Relaxed structures from a DFT study of atomic Cl adsorbed on Mo(110)

They can include metastable forms and reference structures, such as a clean host or a free molecule. Learned potentials proposed many of the starting structures, and made any amorphous part.

A slab (ClMo64), relaxed in rev-vdW-DF2 with the first 32 atoms held:
65
Lattice="10.9074 0 0 -3.6358 10.2836 0 0 0 22.5" pbc="T T F"
Mo 0 0 6
Mo 2.727 0 6
Mo 5.454 0 6
Mo 8.181 0 6
Mo -0.909 2.571 6
Mo 1.818 2.571 6
Mo 4.545 2.571 6
Mo 7.272 2.571 6
Mo -1.818 5.142 6
Mo 0.909 5.142 6
Mo 3.636 5.142 6
Mo 6.363 5.142 6
Mo -2.727 7.713 6
Mo 0 7.713 6
Mo 2.727 7.713 6
Mo 5.454 7.713 6
Mo 0.909 1.285 8.226
Mo 3.636 1.285 8.226
Mo 6.363 1.285 8.226
Mo 9.089 1.285 8.226
Mo 0 3.856 8.226
Mo 2.727 3.856 8.226
Mo 5.454 3.856 8.226
Mo 8.181 3.856 8.226
Mo -0.909 6.427 8.226
Mo 1.818 6.427 8.226
Mo 4.545 6.427 8.226
Mo 7.272 6.427 8.226
Mo -1.818 8.998 8.226
Mo 0.909 8.998 8.226
Mo 3.636 8.998 8.226
Mo 6.363 8.998 8.226
Mo 0.924 5.147 10.448
Mo 4.545 10.267 10.448
Mo 2.724 0.002 10.456
Mo 5.455 0.001 10.467
Mo 10.903 -0.001 10.462
Mo -0.91 2.571 10.481
Mo 1.817 2.575 10.462
Mo 4.546 2.574 10.457
Mo 7.281 2.566 10.479
Mo -1.811 5.135 10.479
Mo 3.635 5.143 10.46
Mo 6.361 5.143 10.451
Mo -0.001 7.711 10.467
Mo 2.726 7.713 10.465
Mo 5.452 7.713 10.46
Mo 8.178 7.71 10.457
Mo 0.981 1.234 12.602
Mo 3.639 1.288 12.604
Mo 6.345 1.277 12.586
Mo 9.136 1.256 12.631
Mo 0.043 3.823 12.631
Mo 5.455 3.85 12.602
Mo 2.702 3.855 12.602
Mo 8.089 3.921 12.635
Mo -0.908 6.447 12.586
Mo 1.82 6.424 12.602
Mo 4.544 6.428 12.588
Mo 7.278 6.428 12.602
Mo -1.819 8.994 12.604
Mo 0.915 8.994 12.597
Mo 3.64 8.997 12.602
Mo 6.356 9.023 12.602
Cl 9.415 2.983 14.518
